Relaxed structures: P4/mbm Ta3B2(100) on Fm-3m SnTe(100)

2 cells of Ta3B2(100) on 2 of SnTe(100), with [001] along [001]; the film is strained by +2.7% and −3.4% in the plane and +0.4% along its normal. The learned potential PET-MAD placed the film on the substrate, for up to three pairs of terminations. DFT then relaxed up to 6 Å on each side of the interface, with the rest of the substrate held and the rest of the film rigid, and the same atoms of each slab alone.

The interface (16 B, 14 Sn, 24 Ta and 14 Te atoms), relaxed in r2SCAN+rVV10:
68
Lattice="4.4811 4.4811 0 -4.4811 4.4811 0 0 0 46.08" pbc="T T F"
Te 2.231 2.232 6.784
Te 2.231 6.713 6.784
Sn 0 0.02 6.888
Sn 0 4.501 6.888
Sn 2.232 2.244 9.806
Sn 2.232 6.725 9.806
Te -0.016 4.472 9.871
Te 4.465 4.472 9.871
Sn 0 0 13.105
Te -2.241 2.241 13.105
Te 2.24 2.24 13.105
Sn 0 4.481 13.105
Te 0 0 16.274
Sn -2.24 2.24 16.274
Sn 2.24 2.24 16.274
Te 0 4.481 16.274
Sn 0 0 19.442
Te -2.241 2.241 19.442
Te 2.24 2.24 19.442
Sn 0 4.481 19.442
Sn -2.159 6.646 22.485
Sn 2.309 6.652 22.478
Te -0.005 0.007 22.578
Te 0.009 4.471 22.567
Te -2.139 6.596 25.58
Te 1.728 7.21 25.974
Sn 0.049 4.406 26.214
Sn 3.637 5.3 27.016
Ta -2.662 4.951 27.794
Ta -0.495 7.117 27.793
B 0.143 2.109 28.754
B 2.347 4.313 28.754
Ta 2.132 6.805 29.037
Ta -0.103 4.559 29.068
Ta 2.172 2.284 29.921
Ta 4.432 4.505 29.954
B -2.162 4.374 30.285
B 0.082 6.618 30.285
Ta -0.429 2.633 31.011
Ta 1.823 4.885 31.011
B -3.139 5.351 31.697
B -0.896 7.595 31.697
Ta -0.744 5.2 32.12
Ta 1.497 7.44 32.114
Ta 1.499 2.957 33.003
Ta 3.74 5.197 33.006
B -0.897 3.111 33.434
B 1.343 5.352 33.434
Ta -2.655 4.871 34.11
Ta -0.414 7.112 34.11
B 0.071 2.145 34.77
B 2.311 4.386 34.77
Ta -0.1 4.556 35.211
Ta 2.14 6.797 35.211
Ta 2.159 2.296 36.088
Ta 4.4 4.537 36.088
B -2.175 4.388 36.573
B 0.066 6.628 36.573
Ta -0.41 2.626 37.153
Ta 1.83 4.867 37.153
B -3.172 5.385 37.861
B -0.932 7.626 37.861
Ta -0.763 5.219 38.373
Ta 1.478 7.459 38.373
Ta 1.441 3.013 39.129
Ta 3.682 5.253 39.129
B -0.857 3.07 39.328
B 1.383 5.311 39.328

The strained slab of P4/mbm Ta3B2(100) alone (16 B and 24 Ta atoms), relaxed in r2SCAN+rVV10:
40
Lattice="4.4811 4.4811 0 -4.4811 4.4811 0 0 0 25.6" pbc="T T F"
Ta -2.76 4.971 7.088
Ta -0.521 7.218 7.087
B 0.139 2.076 7.924
B 2.378 4.316 7.924
Ta -0.063 4.517 8.124
Ta 2.178 6.756 8.124
Ta 2.191 2.262 9.095
Ta 4.432 4.503 9.096
B -2.132 4.345 9.399
B 0.108 6.586 9.398
Ta -0.426 2.64 10.161
Ta 1.814 4.88 10.161
B -3.141 5.354 10.876
B -0.9 7.595 10.876
Ta -0.741 5.195 11.25
Ta 1.5 7.435 11.25
Ta 1.503 2.951 12.159
Ta 3.743 5.192 12.16
B -0.892 3.104 12.587
B 1.349 5.344 12.587
Ta -2.65 4.864 13.264
Ta -0.409 7.104 13.264
B 0.076 2.138 13.923
B 2.316 4.378 13.923
Ta -0.095 4.549 14.365
Ta 2.146 6.79 14.365
Ta 2.164 2.289 15.242
Ta 4.405 4.529 15.242
B -2.169 4.38 15.727
B 0.071 6.621 15.727
Ta -0.405 2.619 16.307
Ta 1.835 4.859 16.307
B -3.167 5.378 17.015
B -0.926 7.618 17.015
Ta -0.758 5.211 17.526
Ta 1.483 7.452 17.526
Ta 1.447 3.006 18.282
Ta 3.687 5.246 18.282
B -0.852 3.063 18.482
B 1.388 5.303 18.482

The interface (16 B, 14 Sn, 24 Ta and 14 Te atoms), relaxed in r2SCAN+rVV10:
68
Lattice="4.4811 4.4811 0 -4.4811 4.4811 0 0 0 46.08" pbc="T T F"
Te 2.231 2.232 6.92
Te 2.231 6.713 6.92
Sn 0 0.02 7.024
Sn 0 4.501 7.024
Sn 2.232 2.244 9.941
Sn 2.232 6.725 9.941
Te -0.016 4.472 10.007
Te 4.465 4.472 10.007
Sn 0 0 13.241
Te -2.241 2.241 13.241
Te 2.24 2.24 13.241
Sn 0 4.481 13.241
Te 0 0 16.409
Sn -2.24 2.24 16.409
Sn 2.24 2.24 16.409
Te 0 4.481 16.409
Sn 0 0 19.578
Te -2.241 2.241 19.578
Te 2.24 2.24 19.578
Sn 0 4.481 19.578
Te 0.011 4.512 22.539
Te -0.007 0.056 22.65
Sn 2.245 2.55 22.781
Sn -2.217 2.579 22.894
Sn -2.287 3.449 25.885
Te -0.184 5.841 25.957
Sn 2.046 3.601 26.114
Te -0.091 1.262 26.276
Ta -2.165 5.549 27.99
Ta 0.089 7.807 27.988
B 0.039 1.123 28.531
B 2.26 3.377 28.454
Ta 0.54 5.101 28.787
Ta -1.746 2.903 28.871
B -3.469 4.628 29.701
B -1.246 6.887 29.671
Ta 0.799 2.614 30.103
Ta 3.025 4.842 30.102
Ta -1.404 4.808 30.929
Ta 0.832 7.044 30.931
B 0.963 4.677 31.343
B -1.269 2.428 31.366
Ta 0.499 0.659 32.061
Ta 2.74 2.9 32.058
B -2.235 3.393 32.711
B 0.007 5.632 32.708
Ta 0.166 3.234 33.148
Ta 2.406 5.474 33.148
Ta -2.075 5.473 34.047
Ta 0.166 7.713 34.047
B 0.008 1.149 34.474
B 2.248 3.389 34.474
Ta -1.742 2.901 35.128
Ta 0.498 5.142 35.128
B -3.512 4.669 35.821
B -1.271 6.909 35.821
Ta 0.829 2.569 36.251
Ta 3.069 4.81 36.251
Ta -1.43 4.829 37.094
Ta 0.81 7.069 37.094
B -1.21 2.368 37.484
B 1.031 4.608 37.484
Ta 0.498 0.661 38.368
Ta 2.739 2.902 38.368
B -2.158 3.316 38.683
B 0.082 5.556 38.683
Ta 0.045 3.354 39.166
Ta 2.286 5.595 39.166

The strained slab of P4/mbm Ta3B2(100) alone (16 B and 24 Ta atoms), relaxed in r2SCAN+rVV10:
40
Lattice="4.4811 4.4811 0 -4.4811 4.4811 0 0 0 25.6" pbc="T T F"
Ta -2.187 5.57 7.211
Ta 0.054 7.811 7.211
B 0.092 1.051 7.684
B 2.332 3.292 7.684
Ta -1.744 2.887 8.025
Ta 0.496 5.128 8.025
B -3.462 4.605 8.913
B -1.221 6.845 8.913
Ta 0.778 2.606 9.276
Ta 3.018 4.846 9.276
Ta -1.423 4.806 10.14
Ta 0.818 7.046 10.139
B -1.293 2.437 10.558
B 0.947 4.677 10.558
Ta 0.475 0.667 11.257
Ta 2.716 2.908 11.257
B -2.253 3.396 11.92
B -0.012 5.636 11.92
Ta 0.145 3.239 12.352
Ta 2.385 5.48 12.352
Ta -2.096 5.478 13.25
Ta 0.145 7.719 13.25
B -0.013 1.154 13.677
B 2.227 3.395 13.677
Ta -1.763 2.907 14.331
Ta 0.477 5.147 14.331
B -3.533 4.674 15.024
B -1.292 6.915 15.024
Ta 0.808 2.575 15.454
Ta 3.048 4.816 15.454
Ta -1.451 4.835 16.297
Ta 0.789 7.075 16.297
B -1.231 2.373 16.688
B 1.01 4.614 16.688
Ta 0.477 0.667 17.571
Ta 2.718 2.907 17.571
B -2.179 3.321 17.886
B 0.061 5.562 17.886
Ta 0.024 3.36 18.369
Ta 2.265 5.6 18.369

The interface (16 B, 14 Sn, 24 Ta and 14 Te atoms), relaxed in r2SCAN+rVV10:
68
Lattice="4.4811 4.4811 0 -4.4811 4.4811 0 0 0 46.08" pbc="T T F"
Te 2.231 2.232 6.856
Te 2.231 6.713 6.856
Sn 0 0.02 6.96
Sn 0 4.501 6.96
Sn 2.232 2.244 9.878
Te -0.016 4.472 9.944
Te 4.465 4.472 9.944
Sn 2.232 6.725 9.878
Sn 0 0 13.178
Te -2.241 2.241 13.178
Te 2.24 2.24 13.178
Sn 0 4.481 13.178
Te 0 0 16.346
Sn -2.24 2.24 16.346
Sn 2.24 2.24 16.346
Te 0 4.481 16.346
Sn 0 0 19.515
Te -2.241 2.241 19.515
Te 2.24 2.24 19.515
Sn 0 4.481 19.515
Te -0.057 4.507 22.506
Te 0.021 8.932 22.544
Sn -2.29 6.549 22.587
Sn 2.112 6.556 22.562
Sn 2.2 4.545 25.57
Te -0.387 2.666 25.745
Sn -2.663 4.979 26.212
Te 0.055 6.735 26.472
B 0.484 1.801 27.796
B 2.634 4.13 27.84
Ta 0.297 4.245 28.05
Ta -1.953 1.972 28.057
Ta -4.104 4.108 28.853
Ta -1.823 6.389 28.851
B -1.713 3.994 29.359
B 0.531 6.231 29.436
Ta 0.016 2.267 30
Ta 2.254 4.508 30.029
B -2.702 4.985 30.629
B -0.457 7.22 30.668
Ta -2.555 2.603 31.122
Ta -0.322 4.837 31.122
Ta -0.292 0.336 31.979
Ta 1.945 2.574 31.98
B -0.46 2.741 32.422
B 1.777 4.986 32.429
Ta -2.222 4.503 33.108
Ta 0.019 6.744 33.108
B 0.5 1.783 33.785
B 2.741 4.023 33.785
Ta -1.897 1.937 34.197
Ta 0.343 4.178 34.197
Ta -4.141 4.181 35.099
Ta -1.901 6.422 35.099
B -1.747 4.027 35.494
B 0.494 6.267 35.494
Ta 0.028 2.254 36.2
Ta 2.268 4.494 36.2
B -2.741 5.021 36.926
B -0.5 7.262 36.926
Ta -2.593 2.632 37.258
Ta -0.352 4.872 37.258
Ta -0.334 0.372 38.208
Ta 1.906 2.612 38.208
B -0.531 2.81 38.408
B 1.709 5.05 38.408
Ta -2.119 4.399 39.248
Ta 0.122 6.64 39.248

The strained slab of P4/mbm Ta3B2(100) alone (16 B and 24 Ta atoms), relaxed in r2SCAN+rVV10:
40
Lattice="4.4811 4.4811 0 -4.4811 4.4811 0 0 0 25.6" pbc="T T F"
B 0.462 1.806 7.079
B 2.703 4.046 7.079
Ta -1.825 1.852 7.301
Ta 0.416 4.093 7.301
Ta -4.136 4.163 8.058
Ta -1.895 6.404 8.058
B -1.717 3.985 8.551
B 0.524 6.226 8.551
Ta -0.012 2.281 9.28
Ta 2.228 4.521 9.28
B -2.721 4.989 9.852
B -0.48 7.23 9.852
Ta -2.594 2.622 10.345
Ta -0.353 4.862 10.345
Ta -0.315 0.342 11.223
Ta 1.926 2.583 11.223
B -0.493 2.761 11.666
B 1.748 5.002 11.666
Ta -2.246 4.514 12.34
Ta -0.006 6.755 12.34
B 0.476 1.794 13.018
B 2.716 4.034 13.018
Ta -1.922 1.949 13.43
Ta 0.319 4.189 13.43
Ta -4.166 4.193 14.332
Ta -1.925 6.433 14.332
B -1.771 4.038 14.727
B 0.469 6.279 14.727
Ta 0.004 2.265 15.432
Ta 2.244 4.505 15.432
B -2.765 5.032 16.159
B -0.525 7.273 16.159
Ta -2.617 2.643 16.491
Ta -0.377 4.883 16.491
Ta -0.358 0.383 17.441
Ta 1.882 2.623 17.441
B -0.556 2.821 17.64
B 1.685 5.061 17.64
Ta -2.143 4.41 18.481
Ta 0.097 6.651 18.481
